Relaxed surfaces of SiAl5Hf2 (P-4m2)

Miller indices refer to the conventional cell with roughly a = 3.9 Å, c = 8.8 Å. A slab's termination, or an adsorbate's site, needn't be the most stable one. Unless it was free, the lattice is the bulk crystal's, which may come from another functional.

A (112) slab (25 Al, 10 Hf and 5 Si atoms), relaxed in r2SCAN:
40
Lattice="5.4997 0 0 0 10.3155 0 0 0 24.4076" pbc="T T F"
Al 1.377 4.843 7.269
Al 1.436 10.223 7.408
Al 2.826 2.284 7.498
Al 5.477 2.278 7.487
Hf 4.129 4.852 7.645
Al 2.722 7.343 7.582
Hf 4.173 9.864 7.574
Si 5.355 7.342 7.72
Al 2.767 0.738 9.834
Al 5.497 0.747 9.843
Al 4.141 3.198 9.81
Hf 1.357 8.462 9.808
Hf 1.39 3.402 9.858
Al 0.001 5.892 9.914
Si 2.763 5.896 9.898
Al 4.109 8.496 9.927
Al 1.369 1.77 12.123
Hf 4.119 1.919 12.212
Si 0.005 4.451 12.204
Al 2.744 4.451 12.204
Hf 4.119 6.984 12.195
Al 2.742 9.609 12.204
Al 5.478 9.609 12.204
Al 1.369 7.132 12.284
Al 4.109 0.406 14.48
Al 0.001 3.01 14.494
Si 2.763 3.006 14.509
Hf 1.39 5.501 14.55
Hf 1.357 0.441 14.599
Al 4.141 5.704 14.598
Al 2.767 8.165 14.573
Al 5.497 8.156 14.565
Si 5.355 1.561 16.688
Al 2.722 1.559 16.825
Hf 4.129 4.05 16.763
Hf 4.173 9.354 16.833
Al 2.826 6.618 16.91
Al 5.477 6.625 16.921
Al 1.436 8.995 17
Al 1.377 4.059 17.138

A (101) slab (30 Al, 12 Hf and 6 Si atoms), relaxed in r2SCAN with the first 20 atoms held:
48
Lattice="7.7777 0 0 0 9.5544 0 0 0 25.6564" pbc="T T F"
Al 1.944 4.309 10.974
Al 5.833 4.309 10.974
Al 0 9.26 11.052
Al 3.889 9.26 11.052
Al 1.944 1.612 11.901
Al 5.833 1.612 11.901
Si 0 6.389 11.901
Si 3.889 6.389 11.901
Hf 0 3.658 12.813
Hf 3.889 3.658 12.813
Hf 1.944 8.328 12.765
Hf 5.833 8.328 12.765
Al 0 0.82 13.677
Al 3.889 0.82 13.677
Al 1.944 5.597 13.677
Al 5.833 5.597 13.677
Al 1.944 2.726 14.526
Al 5.833 2.726 14.526
Al 0 7.677 14.604
Al 3.889 7.677 14.604
Al 0 2.001 7.578
Al 2.055 3.295 8.341
Al 5.722 3.295 8.341
Si 3.889 8.001 8.627
Si 0 7.951 8.666
Hf 1.9 0.324 9.138
Hf 5.878 0.324 9.138
Hf 0 5.205 9.217
Hf 3.889 5.281 9.251
Al 3.889 2.369 10.085
Al 1.943 7.167 10.145
Al 5.835 7.167 10.145
Al 0 2.42 10.174
Si 3.889 4.819 15.335
Al 1.96 0.008 15.423
Al 5.818 0.008 15.423
Si 0 4.878 15.444
Hf 0 1.964 16.326
Hf 3.889 2.099 16.399
Hf 1.978 6.73 16.373
Hf 5.799 6.73 16.373
Al 1.671 3.963 17.232
Al 6.107 3.963 17.232
Al 0 8.647 17.246
Al 3.889 8.696 17.246
Al 3.889 5.069 17.841
Al 1.935 0.692 17.978
Al 5.843 0.692 17.978

A (111) slab (40 Al, 16 Hf and 8 Si atoms), relaxed in r2SCAN:
64
Lattice="5.4997 0 0 0 18.3003 0 0 0 25.4909" pbc="T T F"
Al 2.734 18.126 7.733
Si 5.467 18.123 7.812
Al 1.417 15.669 7.911
Al 3.991 6.572 7.999
Hf 1.243 6.771 8.29
Hf 4.172 15.812 8.27
Al 2.632 4.265 8.808
Al 5.466 4.262 8.82
Al 0.017 13.315 8.771
Al 2.863 13.316 8.795
Al 4.07 1.901 9.057
Al 1.469 11.04 9.288
Hf 1.316 1.581 9.38
Hf 4.215 10.72 9.476
Si 0.004 8.316 10.136
Al 2.762 8.329 10.067
Al 0.037 17.401 10.229
Si 2.772 17.392 10.215
Al 1.341 5.73 10.827
Al 4.175 14.817 10.805
Hf 1.427 14.981 10.782
Hf 4.095 5.875 10.869
Al 2.732 3.348 11.405
Al 5.451 3.344 11.412
Al 0.032 12.47 11.43
Al 2.801 12.466 11.428
Hf 4.101 0.811 11.986
Hf 1.403 9.968 12.017
Al 1.348 0.988 12.082
Al 4.154 10.062 12.126
Al 0.013 7.517 12.732
Si 2.753 7.526 12.689
Si 0.003 16.619 12.802
Al 2.763 16.628 12.759
Al 4.098 4.857 13.409
Al 1.404 14.083 13.365
Hf 1.351 5.034 13.505
Hf 4.153 14.177 13.474
Al 2.701 2.5 14.079
Al 5.482 2.497 14.086
Al 0.051 11.679 14.063
Al 2.782 11.675 14.061
Hf 1.345 18.27 14.622
Al 4.091 0.114 14.663
Hf 4.177 9.164 14.709
Al 1.425 9.328 14.686
Al 2.787 6.744 15.262
Si 0.022 6.753 15.276
Al 0.012 15.815 15.423
Si 2.753 15.829 15.355
Hf 1.465 13.425 16.015
Hf 4.066 4.263 16.11
Al 4.219 13.105 16.203
Al 1.32 3.943 16.434
Al 2.716 1.582 16.671
Al 5.381 1.58 16.683
Al 0.113 10.829 16.696
Al 2.767 10.83 16.72
Hf 1.423 8.333 17.221
Hf 3.993 17.374 17.2
Al 1.241 17.572 17.492
Al 4.167 8.476 17.58
Si 2.717 6.022 17.679
Al 5.484 6.019 17.758

A (113) slab (60 Al, 24 Hf and 12 Si atoms), relaxed in r2SCAN:
96
Lattice="5.4997 0 0 0 24.0181 0 0 0 26.99" pbc="T T F"
Al 2.756 1.615 7.426
Al 0.03 1.682 7.392
Al 1.368 4.054 7.806
Hf 4.121 3.974 8.162
Hf 1.349 15.923 8.193
Al 4.107 16.357 8.21
Al 0.056 18.497 8.444
Al 2.692 6.364 8.602
Si 2.585 18.359 8.657
Si 5.397 6.317 8.753
Al 1.418 8.964 8.842
Al 4.216 21.039 8.78
Hf 4.153 8.75 9.032
Hf 1.452 20.827 8.977
Al 0.07 23.428 9.329
Al 2.78 23.414 9.301
Al 5.451 11.297 9.444
Al 2.824 11.323 9.452
Al 1.366 13.559 9.504
Al 4.15 1.754 9.786
Hf 4.12 13.994 9.907
Hf 1.401 2.032 10.01
Al 5.499 4.434 10.605
Si 2.752 4.459 10.582
Si 0.022 16.449 10.555
Al 2.695 16.402 10.609
Hf 4.117 18.933 10.933
Hf 1.35 6.956 11.032
Al 1.367 19.013 11.043
Al 4.102 6.976 11.103
Al 0.007 21.505 11.404
Al 2.768 21.511 11.419
Al 2.734 9.491 11.479
Al 5.479 9.495 11.495
Al 1.4 23.931 11.784
Al 4.117 11.978 11.879
Hf 4.149 0.078 11.966
Hf 1.371 12.086 11.98
Si 0.023 2.561 12.522
Al 2.768 2.554 12.519
Si 2.748 14.542 12.509
Al 5.479 14.56 12.469
Hf 4.124 5.04 13.037
Hf 1.345 17.042 12.975
Al 1.376 5.161 13.139
Al 4.097 17.17 13.097
Al 5.484 19.636 13.45
Al 2.734 7.622 13.54
Al 5.479 7.623 13.539
Al 2.729 19.635 13.451
Al 1.348 10.087 13.893
Al 4.126 22.097 13.851
Hf 4.095 10.215 14.015
Hf 1.374 22.218 13.953
Al 0.018 0.686 14.471
Si 2.773 0.679 14.468
Al 2.729 12.698 14.521
Si 5.498 12.716 14.481
Hf 1.399 3.162 15.024
Hf 4.121 15.172 15.01
Al 1.367 15.28 15.111
Al 4.15 3.327 15.206
Al 2.729 17.762 15.495
Al 5.484 17.766 15.511
Al 0.018 5.746 15.571
Al 2.757 5.752 15.586
Al 4.117 8.244 15.947
Al 1.352 20.281 15.887
Hf 4.1 20.302 15.958
Hf 1.367 8.324 16.057
Si 2.772 10.809 16.435
Al 5.445 10.856 16.381
Si 0.002 22.799 16.408
Al 2.749 22.824 16.385
Hf 4.15 1.207 16.98
Hf 1.37 13.263 17.083
Al 1.4 1.486 17.204
Al 4.116 13.698 17.486
Al 0.075 15.935 17.538
Al 2.701 15.96 17.546
Al 0.03 3.844 17.689
Al 2.82 3.83 17.661
Hf 4.201 6.431 18.013
Hf 1.403 18.508 17.958
Al 4.168 18.294 18.148
Al 1.467 6.218 18.21
Si 2.647 20.941 18.237
Si 5.335 8.899 18.333
Al 5.442 20.894 18.388
Al 2.805 8.761 18.546
Al 1.358 10.901 18.78
Hf 4.098 11.335 18.797
Hf 1.371 23.283 18.828
Al 4.118 23.203 19.184
Al 0.006 1.624 19.564
Al 2.78 1.557 19.598
